Relaxed structures from a DFT study of Hf(NEtMe)4 adsorbed on TiN(111), with a full layer of O in the places of the next N, and H on one O in three

They can include metastable forms and reference structures, such as a clean host or a free molecule. Learned potentials proposed many of the starting structures, and made any amorphous part.

A slab (C12H39HfN67O42Ti84), relaxed in vdW-DF2 with the first 84 atoms held:
245
Lattice="14.0279 0 0 -7.014 12.1485 0 0 0 34.8432" pbc="T T F"
O 4.676 0 5.124
O 1.669 0.579 5.124
O 12.692 1.157 5.124
O 9.686 1.736 5.124
O 6.68 2.314 5.124
O 3.674 2.892 5.124
O 0.668 3.471 5.124
O -2.338 4.049 5.124
O 8.684 4.628 5.124
O 5.678 5.206 5.124
O 2.672 5.785 5.124
O -0.334 6.364 5.124
O -3.34 6.942 5.124
O 7.682 7.52 5.124
O 4.676 8.099 5.124
O 1.67 8.677 5.124
O -1.336 9.256 5.124
O -4.342 9.835 5.124
O 6.68 10.413 5.124
O 3.674 10.992 5.124
O 0.668 11.57 5.124
Ti 9.352 0 6.098
Ti 6.346 0.579 6.098
Ti 3.34 1.157 6.098
Ti 0.334 1.736 6.098
Ti 11.356 2.314 6.098
Ti 8.35 2.892 6.098
Ti 5.344 3.471 6.098
Ti 2.338 4.049 6.098
Ti -0.668 4.628 6.098
Ti 10.354 5.206 6.098
Ti 7.348 5.785 6.098
Ti 4.342 6.364 6.098
Ti 1.336 6.942 6.098
Ti -1.67 7.52 6.098
Ti -4.676 8.099 6.098
Ti 6.346 8.677 6.098
Ti 3.34 9.256 6.098
Ti 0.334 9.835 6.098
Ti -2.672 10.413 6.098
Ti -5.678 10.992 6.098
Ti 5.344 11.57 6.098
N 0 0 7.348
N 11.022 0.579 7.348
N 8.016 1.157 7.348
N 5.01 1.736 7.348
N 2.005 2.314 7.348
N -1.002 2.892 7.348
N 10.02 3.471 7.348
N 7.014 4.049 7.348
N 4.008 4.628 7.348
N 1.002 5.206 7.348
N -2.004 5.785 7.348
N 9.018 6.364 7.348
N 6.013 6.942 7.348
N 3.006 7.52 7.348
N 0 8.099 7.348
N -3.006 8.677 7.348
N 8.016 9.256 7.348
N 5.01 9.835 7.348
N 2.005 10.413 7.348
N -1.002 10.992 7.348
N -4.008 11.57 7.348
Ti 4.676 0 8.597
Ti 1.669 0.579 8.597
Ti 12.692 1.157 8.597
Ti 9.686 1.736 8.597
Ti 6.68 2.314 8.597
Ti 3.674 2.892 8.597
Ti 0.668 3.471 8.597
Ti -2.338 4.049 8.597
Ti 8.684 4.628 8.597
Ti 5.678 5.206 8.597
Ti 2.672 5.785 8.597
Ti -0.334 6.364 8.597
Ti -3.34 6.942 8.597
Ti 7.682 7.52 8.597
Ti 4.676 8.099 8.597
Ti 1.67 8.677 8.597
Ti -1.336 9.256 8.597
Ti -4.342 9.835 8.597
Ti 6.68 10.413 8.597
Ti 3.674 10.992 8.597
Ti 0.668 11.57 8.597
N 3.343 1.154 9.848
N 10.354 5.207 9.848
N 7.353 5.783 9.845
N -4.674 8.096 9.85
N 3.345 9.256 9.848
N -2.67 10.416 9.846
N 5.344 11.567 9.846
N 9.351 0.002 9.852
N 6.352 0.578 9.853
N 0.335 1.733 9.852
N 11.366 2.317 9.851
N 8.352 2.888 9.852
N 5.338 3.475 9.852
N 2.341 4.046 9.853
N -0.667 4.628 9.853
N 4.347 6.362 9.852
N 1.34 6.941 9.853
N -1.668 7.523 9.853
N 6.347 8.679 9.851
N 0.336 9.826 9.851
N -5.671 10.991 9.851
Ti 11.029 0.588 11.097
Ti 8.021 1.156 11.134
Ti 5.015 1.74 11.094
Ti 2.011 2.318 11.096
Ti -0.98 2.889 11.117
Ti 10.032 3.467 11.093
Ti 7.005 4.045 11.092
Ti 4.004 4.64 11.118
Ti 1.007 5.204 11.109
Ti -1.997 5.776 11.093
Ti 9.019 6.37 11.13
Ti 6.027 6.936 11.1
Ti 3.004 7.519 11.094
Ti 0 8.084 11.118
Ti -3.004 8.687 11.102
Ti 8.021 9.256 11.076
Ti 5.02 9.833 11.127
Ti 2.004 10.405 11.096
Ti -0.987 10.982 11.095
Ti -4.004 11.564 11.13
Ti 7.012 12.139 11.098
N 1.677 0.57 12.349
N 8.688 4.633 12.347
N -3.343 6.94 12.349
N 4.685 8.102 12.349
N 3.682 10.984 12.349
N 12.693 1.159 12.366
N 9.678 1.731 12.365
N 6.69 2.303 12.365
N 3.678 2.89 12.371
N 0.654 3.462 12.37
N -2.338 4.048 12.371
N 5.679 5.204 12.368
N 2.691 5.772 12.373
N -0.329 6.38 12.371
N 7.681 7.531 12.355
N 1.674 8.676 12.372
N -1.329 9.255 12.368
N -4.345 9.825 12.358
N 6.697 10.408 12.353
N 0.675 11.579 12.368
N -2.34 12.144 12.351
Ti 6.256 0.543 13.579
Ti 3.353 1.175 13.626
Ti 0.39 1.659 13.567
Ti 11.267 2.283 13.577
Ti 8.369 2.986 13.568
Ti 5.417 3.41 13.57
Ti 2.244 4.002 13.579
Ti -0.658 4.731 13.575
Ti 10.363 5.197 13.629
Ti 7.319 5.776 13.6
Ti 4.383 6.448 13.581
Ti 1.427 6.883 13.575
Ti -1.763 7.508 13.577
Ti -4.658 8.107 13.565
Ti 6.348 8.652 13.559
Ti 3.318 9.253 13.624
Ti 0.353 9.922 13.575
Ti -2.652 10.395 13.604
Ti -5.681 11.004 13.563
Ti 5.354 11.598 13.591
Ti 2.416 12.085 13.574
O 11.039 0.574 14.615
O 5.011 1.734 14.617
O 2.01 2.294 14.62
O 10.026 3.476 14.617
O 7.015 4.055 14.611
O 1.007 5.203 14.611
O -2.014 5.788 14.618
O 9.008 6.356 14.58
O 6.04 6.946 14.645
O 3.027 7.527 14.622
O -3.01 8.69 14.631
O 5.018 9.834 14.582
O 2.015 10.405 14.62
O -1.001 10.981 14.617
O -3.993 11.57 14.6
O 7.009 12.114 14.634
O 8.021 1.156 14.72
O -0.998 2.893 14.724
O 4.01 4.622 14.724
O 0.007 8.093 14.724
O 8.049 9.254 15.019
H 8.02 1.155 15.689
H -1.011 2.929 15.692
H 4.002 4.601 15.693
H 0.029 8.085 15.693
H 8.626 6.94 16.101
H 5.509 9.761 16.068
H -4.387 11.38 16.178
H 0.53 0.377 16.748
H 8.455 4.434 16.698
H -3.284 7.73 16.731
H -2.206 10.231 16.795
H 2.021 1.286 16.891
H 10.488 6.009 16.922
H 5.325 7.627 16.974
H 3.882 8.6 17.006
N 8.718 7.207 17.107
Hf 7.96 9.411 17.078
N 5.684 9.708 17.116
H 3.981 10.981 17.196
N -4.753 11.325 17.165
H 5.52 11.835 17.157
C 1.455 0.455 17.316
C -3.823 6.986 17.313
H 6.852 6.284 17.371
C 4.859 8.473 17.482
C 5.004 10.975 17.582
C 8.306 4.738 17.734
H 3.954 0.255 17.808
C 7.836 6.2 17.836
C -2.503 10.32 17.841
C -3.523 11.44 18.047
H 7.528 4.101 18.162
H -2.886 9.362 18.195
H 9.227 4.565 18.295
H 1.257 0.639 18.371
H -3.557 7.053 18.364
H -1.606 10.55 18.423
H 4.992 11.04 18.667
H 7.75 6.504 18.878
C 4.706 8.217 18.983
H 4.144 7.291 19.123
H 7.108 11.167 19.147
H -3.861 11.474 19.085
N 8.146 9.298 19.217
H 5.674 8.109 19.474
H 4.151 9.015 19.48
H 9.414 7.709 19.741
C 7.525 10.472 19.875
C 8.887 8.52 20.232
H 6.701 10.192 20.544
H -5.767 11.035 20.471
H -4.368 9.164 20.687
H 7.256 7.258 20.986
C 8.038 7.914 21.377
H 8.682 7.321 22.031
H 7.562 8.681 21.991
